Relaxed structures: MgS0.1875Se0.8125/Hg0.5Zn0.5Se0.6875Te0.3125 on InP(001)

Each layer is strained to the substrate's lattice, and an alloy is one quasirandom cell.

Bulk Hg0.5Zn0.5Se0.6875Te0.3125, strained in its (001) plane (8 Hg, 11 Se, 5 Te and 8 Zn atoms), relaxed in r2SCAN+rVV10:
32
Lattice="8.3226 0 0 0 8.3226 0 0 0 12.415" pbc="T T T"
Hg 4.126 8.277 0.82
Zn 4.126 4.182 0.888
Hg 0.062 8.317 0.926
Hg 0.047 4.242 1.026
Se 6.096 4.258 2.356
Se 2.243 4.15 2.485
Se 6.235 8.231 2.477
Se 2.109 0.017 2.6
Zn 2.059 6.215 3.833
Zn 6.276 6.201 3.83
Zn 2.11 2.112 3.885
Hg 6.214 2.125 3.98
Se 0.018 6.072 5.19
Se 0.163 2.197 5.356
Te 4.162 6.24 5.385
Se 3.993 2.118 5.459
Zn 4.126 0.103 6.805
Zn 0.147 4.192 6.803
Hg 0.031 8.218 6.766
Zn 4.027 4.099 6.906
Te 6.268 4.106 8.236
Te 6.144 0.121 8.414
Se 2.074 4.229 8.375
Te 2.198 8.194 8.526
Zn 2.219 6.051 10.026
Hg 6.06 6.21 10.03
Hg 2.046 2.14 10.076
Hg 6.243 2.211 10.294
Te 0.09 6.229 11.524
Se 4.01 6.07 11.716
Se 0.049 2.139 11.799
Se 4.1 2.219 11.85

A superlattice of the two layers (12 Hg, 24 Mg, 5 S, 37 Se, 6 Te and 12 Zn atoms), relaxed in r2SCAN:
96
Lattice="8.3226 0 0 0 8.3226 0 0 0 36.2345" pbc="T T T"
Mg 0.004 4.18 0.622
Mg 0.08 8.295 0.635
Mg 4.151 4.069 0.823
Mg 4.079 0.099 0.87
S 2.013 0.016 2.2
Se 6.303 0.032 2.157
Se 6.297 4.131 2.208
Se 2.017 4.152 2.217
Mg 2.058 6.312 3.6
Mg 6.255 6.267 3.639
Mg 1.975 2.018 3.656
Mg 6.335 2.056 3.729
Se 4.134 2.059 5.077
Se 0.011 6.271 5.132
Se 4.142 6.272 5.092
S 0.019 2.059 5.152
Mg 0.006 4.11 6.525
Mg 4.095 0.011 6.622
Mg 0.058 0.059 6.596
Mg 4.151 4.16 6.551
S 2.069 0.014 8.027
Se 6.245 0.013 8.025
Se 2.07 4.161 8.04
Se 6.248 4.159 8.037
Mg 2.073 2.019 9.464
Mg 6.245 2.073 9.536
Mg 2.068 6.317 9.455
Mg 6.249 6.261 9.528
Se 0.022 2.048 11.004
Se 4.136 2.058 10.98
Se 0.022 6.286 11.006
Se 4.135 6.281 10.985
Mg 0.016 4.166 12.446
Mg 4.147 4.161 12.434
Mg 4.098 0.018 12.529
Mg 0.056 0.007 12.569
Se 2.087 4.147 13.942
Se 6.239 4.15 13.918
S 2.098 0.025 13.976
Se 6.218 0.019 13.985
Mg 2.112 6.297 15.342
Mg 2.06 2.037 15.423
Mg 6.206 6.222 15.421
Mg 6.277 2.108 15.479
S 0.024 2.088 16.773
Se 0.024 6.269 16.785
Se 4.152 2.188 16.94
Se 4.128 6.129 16.922
Hg 0.026 0.086 18.369
Hg 0.059 4.127 18.372
Zn 4.134 4.166 18.417
Hg 4.172 8.313 18.45
Se 6.154 4.225 19.834
Se 2.2 4.134 19.951
Se 6.297 8.24 20.044
Se 2.058 0.032 20.09
Zn 2.046 6.21 21.312
Zn 6.322 6.157 21.329
Zn 2.103 2.117 21.408
Hg 6.244 2.149 21.528
Se 0.038 6.065 22.73
Se 0.181 2.193 22.918
Te 4.169 6.228 22.856
Se 4 2.118 22.973
Zn 4.127 0.085 24.309
Hg 0.034 8.206 24.327
Zn 4.032 4.107 24.42
Zn 0.15 4.191 24.356
Te 6.26 4.12 25.784
Se 2.089 4.228 25.918
Te 6.129 0.109 25.957
Te 2.217 8.191 26.071
Hg 2.059 2.14 27.637
Zn 2.22 6.046 27.582
Hg 6.061 6.215 27.613
Hg 6.224 2.212 27.841
Te 0.098 6.21 29.101
Se 0.042 2.135 29.349
Se 4.001 6.053 29.297
Se 4.099 2.231 29.441
Hg 4.093 8.271 30.804
Zn 4.113 4.182 30.933
Hg 0.103 8.316 30.908
Hg 0.038 4.217 31.03
Se 6.102 4.257 32.407
Se 6.238 8.198 32.417
Se 2.211 4.146 32.542
Se 2.112 0.014 32.625
Hg 6.196 2.05 33.941
Zn 2.048 6.219 33.91
Zn 6.291 6.233 33.867
Zn 2.107 2.101 33.959
Se 8.321 6.229 35.296
Se 0.117 2.086 35.403
Te 4.179 6.258 35.42
Se 4.024 2.073 35.497
